Relaxed surfaces of Ti6GaGe (P-6m2)

Miller indices refer to the conventional cell with roughly a = 5.7 Å, c = 4.6 Å. A slab's termination, or an adsorbate's site, needn't be the most stable one. Unless it was free, the lattice is the bulk crystal's, which may come from another functional.

A (0001) slab with F added as an adsorbate (FGa2Ge2Ti12), relaxed in RPBE with the first 8 atoms held:
17
Lattice="5.75 0 0 -2.875 4.9796 0 0 0 21.6891" pbc="T T F"
Ge 0 3.32 5.993
Ti 1.406 0.812 6.191
Ti 4.344 0.812 6.191
Ti 2.875 3.356 6.191
Ga 0 0 8.43
Ti -1.404 2.509 8.43
Ti 1.404 2.509 8.43
Ti 0 4.941 8.43
Ti 1.433 0.827 10.825
Ti 4.318 0.827 10.825
Ge 0.001 3.319 10.774
Ti 2.875 3.325 10.825
Ti -1.38 2.522 13.034
Ti 1.382 2.522 13.036
Ti 0.001 4.913 13.034
Ga -2.874 4.979 13.078
F 2.878 1.658 14.297

A (0001) slab with F added as an adsorbate (FGa2Ge2Ti12), relaxed in RPBE with the first 8 atoms held:
17
Lattice="5.75 0 0 -2.875 4.9796 0 0 0 21.6891" pbc="T T F"
Ga 0 0 6.026
Ti -1.388 2.519 6.198
Ti 1.388 2.519 6.198
Ti 0 4.922 6.198
Ti 1.413 0.816 8.43
Ti 4.337 0.816 8.43
Ge 0 3.32 8.43
Ti 2.875 3.348 8.43
Ga 0.002 0.001 10.783
Ti -1.407 2.507 10.825
Ti 1.409 2.507 10.827
Ti 0.001 4.947 10.827
Ti 1.393 0.804 13.038
Ti 4.363 0.804 13.035
Ti 2.878 3.377 13.035
Ge 0.002 3.321 13.132
F 2.88 1.663 14.311
